Relaxed structures from a DFT study of a free-standing (111) film of 5 cation layers cut from polar orthorhombic (Pca21) HfO2; polar axis c, 1×2 cell, with 1 × (F⁻ added on the positive face and O replaced by F on the negative face) per 90 Å² cell

They can include metastable forms, forms that only their symmetry keeps from distorting, and reference structures, such as a clean host or a free molecule. Many lattices were held, and may come from another functional. Learned potentials proposed many of the starting structures, and made any amorphous part.

A film (2 F, 40 Hf and 79 O atoms), relaxed in r2SCAN+rVV10:
121
Lattice="7.1084 0 0 7.0753 12.638 0 0 0 28.7" pbc="T T F"
F 6.303 4.538 7.003
O 8.711 5.821 7.822
O 4.435 6.495 7.803
O 8.102 12.612 7.772
O 12.174 11.981 7.871
O 3.549 2.395 7.956
O 7.099 8.913 7.99
O 10.393 8.915 8.445
O 6.874 2.413 8.568
Hf 3.411 4.985 8.599
Hf 6.976 11.191 8.607
Hf 1.774 1.606 8.703
Hf 7.12 4.582 8.748
Hf 8.673 7.688 8.737
Hf 5.335 7.982 8.719
Hf 5.113 1.33 8.759
Hf 10.737 10.897 9.012
O 8.954 3.707 9.426
O 6.865 6.612 9.359
O 3.321 0.256 9.464
O 5.106 4.447 9.589
O 12.508 9.997 9.589
O 8.673 10.732 9.635
O 6.393 0.002 9.951
O 9.903 6.413 9.959
O 1.546 1.439 10.733
O 4.634 2.012 10.659
O 5.077 7.723 10.737
O 8.15 8.336 10.659
O 7.176 4.598 11.016
O 10.728 10.897 11.087
Hf 6.982 6.748 11.506
Hf 3.431 0.481 11.576
Hf 5.329 3.701 11.588
Hf 8.843 9.998 11.642
Hf 8.741 3.358 11.677
O 3.337 4.452 11.736
Hf 7.104 0.252 11.84
Hf 12.316 9.629 11.765
O 6.879 10.764 11.816
Hf 10.646 6.563 11.857
O 6.888 2.291 12.306
O 10.426 8.601 12.338
O 5.404 5.729 12.444
O 8.932 12.052 12.443
O 5.126 0.142 12.587
O 8.655 6.447 12.571
O 2.823 2.023 12.832
O 6.393 8.297 12.834
O 8.15 4.029 13.6
O 11.701 10.341 13.637
O 5.091 3.425 13.672
O 8.635 9.747 13.706
O 7.177 0.274 14.024
O 10.708 6.579 14.021
Hf 6.963 2.464 14.462
Hf 10.499 8.777 14.497
Hf 8.849 5.68 14.583
Hf 12.402 12.009 14.601
O 3.335 0.126 14.702
Hf 5.183 5.32 14.66
O 6.87 6.439 14.727
Hf 8.719 11.648 14.677
Hf 3.535 2.243 14.757
Hf 7.077 8.554 14.77
O 3.308 4.272 15.259
O 6.848 10.596 15.277
O 5.383 1.423 15.386
O 8.919 7.728 15.38
O 1.549 2.122 15.496
O 5.097 8.43 15.493
O 6.383 4.003 15.78
O 9.931 10.335 15.794
O 4.591 5.985 16.567
O 8.132 12.312 16.575
O 8.65 5.426 16.651
O 12.19 11.76 16.666
O 3.587 2.271 16.95
O 7.146 8.598 16.952
Hf 3.39 4.451 17.398
Hf 6.926 10.764 17.423
Hf 1.744 1.344 17.511
Hf 5.298 7.659 17.51
O 10.407 8.434 17.621
Hf 5.161 1.041 17.657
O 6.872 2.127 17.652
Hf 7.072 4.277 17.707
Hf 8.701 7.338 17.659
Hf 10.627 10.558 17.724
O 6.836 6.284 18.209
O 10.379 12.584 18.221
O 8.913 3.416 18.327
O 12.459 9.721 18.33
O 5.089 4.065 18.44
O 8.642 10.398 18.454
O 9.941 5.975 18.745
O 13.495 12.341 18.736
O 4.546 1.69 19.541
O 5.007 7.426 19.521
O 8.127 8.013 19.521
O 1.535 1.146 19.563
O 7.139 4.293 19.885
O 10.679 10.626 19.925
Hf 3.387 0.075 20.421
Hf 8.629 2.976 20.426
Hf 5.27 3.443 20.406
Hf 8.788 9.764 20.423
Hf 6.906 6.515 20.527
Hf 12.222 9.184 20.523
O 6.796 10.419 20.591
O 3.254 3.996 20.672
Hf 10.463 6.268 20.669
Hf 14.001 12.584 20.663
O 6.808 2.112 21.161
O 5.208 5.413 21.194
O 10.325 8.404 21.163
O 8.769 11.771 21.22
O 8.635 6.009 21.385
O 12.158 12.404 21.391
O 6.283 8.027 21.642
F 2.698 1.653 21.697

A film (2 F, 40 Hf and 79 O atoms), relaxed in r2SCAN+rVV10:
121
Lattice="7.1084 0 0 7.0753 12.638 0 0 0 28.4" pbc="T T F"
F 8.294 3.328 6.986
O 4.601 6.34 7.439
O 0.911 0.113 7.533
O 8.716 5.824 7.578
O 12.17 11.977 7.566
O 7.079 8.825 7.693
O 3.643 2.582 7.754
O 10.441 8.869 8.112
Hf 1.732 1.758 8.344
Hf 3.459 4.906 8.278
Hf 5.344 7.918 8.416
Hf 6.946 11.244 8.357
Hf 5.079 1.339 8.527
Hf 8.686 7.694 8.47
O 6.753 2.497 8.592
Hf 7.27 4.545 8.608
Hf 10.749 10.887 8.694
O 3.302 0.28 9.114
O 6.903 6.579 9.112
O 9.04 3.765 9.341
O 5.142 4.495 9.326
O 12.515 9.985 9.277
O 8.69 10.705 9.271
O 10.003 6.424 9.632
O 13.397 12.624 9.705
O 1.533 1.442 10.42
O 4.57 2.032 10.413
O 8.18 8.338 10.379
O 5.117 7.733 10.451
O 7.209 4.606 10.746
O 10.73 10.913 10.767
Hf 6.995 6.764 11.243
Hf 3.417 0.477 11.256
Hf 5.34 3.706 11.306
Hf 8.858 10.008 11.347
Hf 8.778 3.338 11.447
O 3.365 4.463 11.532
Hf 12.327 9.637 11.459
O 6.9 10.766 11.49
Hf 7.108 0.271 11.563
Hf 10.669 6.562 11.553
O 6.893 2.301 12.033
O 10.443 8.61 12.031
O 5.43 5.732 12.164
O 8.935 12.053 12.151
O 5.116 0.145 12.296
O 8.682 6.456 12.281
O 6.403 8.318 12.549
O 2.811 1.993 12.567
O 8.145 4.042 13.339
O 11.709 10.347 13.335
O 5.102 3.422 13.395
O 8.649 9.75 13.405
O 7.179 0.275 13.732
O 10.732 6.597 13.734
Hf 6.966 2.47 14.191
Hf 10.515 8.779 14.197
Hf 8.873 5.694 14.298
Hf 12.402 12.012 14.308
O 3.341 0.127 14.435
Hf 5.195 5.324 14.373
O 6.883 6.447 14.435
Hf 8.728 11.65 14.391
Hf 3.546 2.243 14.481
Hf 7.089 8.56 14.486
O 3.318 4.279 14.971
O 6.859 10.6 14.985
O 5.392 1.421 15.108
O 8.933 7.737 15.091
O 1.557 2.126 15.217
O 5.108 8.444 15.209
O 6.381 4.008 15.506
O 9.938 10.334 15.502
O 4.598 5.993 16.28
O 8.139 12.316 16.288
O 8.66 5.431 16.364
O 12.2 11.759 16.378
O 3.598 2.277 16.667
O 7.156 8.602 16.665
Hf 3.4 4.457 17.112
Hf 6.933 10.768 17.135
Hf 1.753 1.347 17.227
Hf 5.307 7.664 17.224
O 10.416 8.438 17.339
Hf 5.171 1.041 17.373
O 6.881 2.13 17.369
Hf 7.082 4.282 17.426
Hf 8.711 7.342 17.375
Hf 10.636 10.56 17.434
O 6.846 6.288 17.924
O 10.388 12.588 17.934
O 8.923 3.42 18.043
O 12.468 9.724 18.044
O 5.097 4.072 18.159
O 8.65 10.403 18.167
O 9.948 5.978 18.461
O 13.504 12.343 18.45
O 5.016 7.429 19.235
O 8.135 8.018 19.235
O 1.545 1.148 19.279
O 4.554 1.693 19.257
O 7.149 4.297 19.603
O 10.688 10.63 19.636
Hf 3.396 0.078 20.136
Hf 8.638 2.979 20.142
Hf 5.279 3.447 20.122
Hf 8.797 9.769 20.135
Hf 6.914 6.519 20.244
Hf 12.23 9.188 20.235
O 6.805 10.423 20.307
O 3.262 4 20.389
Hf 10.472 6.272 20.385
Hf 14.01 12.587 20.378
O 6.817 2.114 20.875
O 5.217 5.416 20.911
O 10.334 8.409 20.875
O 8.778 11.774 20.937
O 8.644 6.017 21.102
O 12.167 12.406 21.107
F 2.707 1.655 21.414
O 6.289 8.031 21.356

A film (2 F, 40 Hf and 79 O atoms), relaxed in r2SCAN+rVV10:
121
Lattice="7.1084 0 0 7.0753 12.638 0 0 0 28.7" pbc="T T F"
F 6.434 4.528 6.987
O 12.198 11.517 7.699
O 8.78 5.78 7.828
O 8.134 12.618 7.775
O 3.507 2.581 7.94
O 4.528 6.4 7.886
O 7.127 8.83 8.015
O 6.995 2.433 8.53
O 10.43 8.858 8.482
Hf 3.419 4.926 8.594
Hf 6.901 11.256 8.585
Hf 1.804 1.582 8.683
Hf 5.369 7.97 8.743
Hf 7.204 4.579 8.753
Hf 8.7 7.68 8.759
Hf 5.095 1.817 8.969
Hf 10.784 10.873 8.976
O 3.491 0.33 9.374
O 6.894 6.569 9.389
O 8.983 3.705 9.521
O 5.169 4.086 9.481
O 8.677 10.746 9.627
O 12.538 9.962 9.673
O 6.286 0.118 9.881
O 9.937 6.366 9.981
O 1.564 1.381 10.71
O 8.18 8.32 10.671
O 4.531 2.087 10.847
O 5.099 7.69 10.761
O 7.176 4.615 11.038
O 10.732 10.927 11.089
Hf 7.004 6.756 11.525
Hf 3.421 0.433 11.557
Hf 8.846 10.022 11.61
Hf 8.772 3.337 11.69
Hf 5.37 3.753 11.695
Hf 7.08 0.241 11.809
O 3.365 4.464 11.772
Hf 12.311 9.621 11.773
O 6.873 10.791 11.792
Hf 10.644 6.576 11.877
O 6.894 2.295 12.288
O 10.434 8.616 12.337
O 5.415 5.743 12.476
O 8.921 12.053 12.451
O 5.119 0.149 12.589
O 8.666 6.459 12.602
O 6.409 8.313 12.843
O 2.774 1.995 12.864
O 8.145 4.033 13.607
O 5.103 3.422 13.711
O 8.636 9.753 13.701
O 11.7 10.351 13.652
O 7.175 0.283 14.008
O 10.715 6.586 14.044
Hf 6.977 2.455 14.471
Hf 10.498 8.789 14.505
Hf 8.855 5.681 14.602
Hf 12.405 12.016 14.606
O 3.336 0.123 14.723
Hf 5.188 5.332 14.704
O 6.873 6.446 14.747
Hf 8.715 11.648 14.673
Hf 3.525 2.232 14.769
Hf 7.086 8.564 14.78
O 3.309 4.271 15.274
O 6.851 10.604 15.281
O 5.388 1.425 15.397
O 8.923 7.732 15.393
O 1.547 2.127 15.52
O 5.099 8.436 15.505
O 6.396 4.003 15.797
O 9.921 10.336 15.806
O 4.592 5.988 16.591
O 8.127 12.319 16.578
O 8.655 5.428 16.668
O 12.191 11.76 16.675
O 3.586 2.268 16.963
O 7.15 8.606 16.963
Hf 3.387 4.448 17.416
Hf 6.928 10.77 17.431
Hf 1.742 1.34 17.529
Hf 5.304 7.67 17.524
O 10.409 8.437 17.637
Hf 5.162 1.041 17.669
O 6.872 2.128 17.673
Hf 7.074 4.278 17.725
Hf 8.703 7.341 17.673
Hf 10.627 10.56 17.733
O 6.838 6.287 18.221
O 10.379 12.585 18.235
O 8.914 3.415 18.345
O 12.462 9.725 18.342
O 5.089 4.066 18.455
O 8.642 10.405 18.467
O 13.497 12.341 18.748
O 9.94 5.976 18.762
O 5.01 7.43 19.534
O 8.128 8.017 19.534
O 1.536 1.146 19.581
O 4.546 1.69 19.555
O 7.14 4.295 19.902
O 10.681 10.628 19.936
Hf 3.389 0.075 20.436
Hf 8.629 2.976 20.443
Hf 5.27 3.444 20.421
Hf 8.79 9.767 20.435
Hf 6.906 6.518 20.541
Hf 12.223 9.187 20.536
O 6.798 10.421 20.607
O 3.254 3.996 20.689
Hf 10.463 6.271 20.683
Hf 14.003 12.584 20.676
O 6.808 2.113 21.176
O 5.209 5.415 21.206
O 10.326 8.407 21.176
O 8.771 11.772 21.236
O 8.636 6.014 21.4
O 12.16 12.403 21.405
F 2.699 1.653 21.713
O 6.282 8.029 21.656
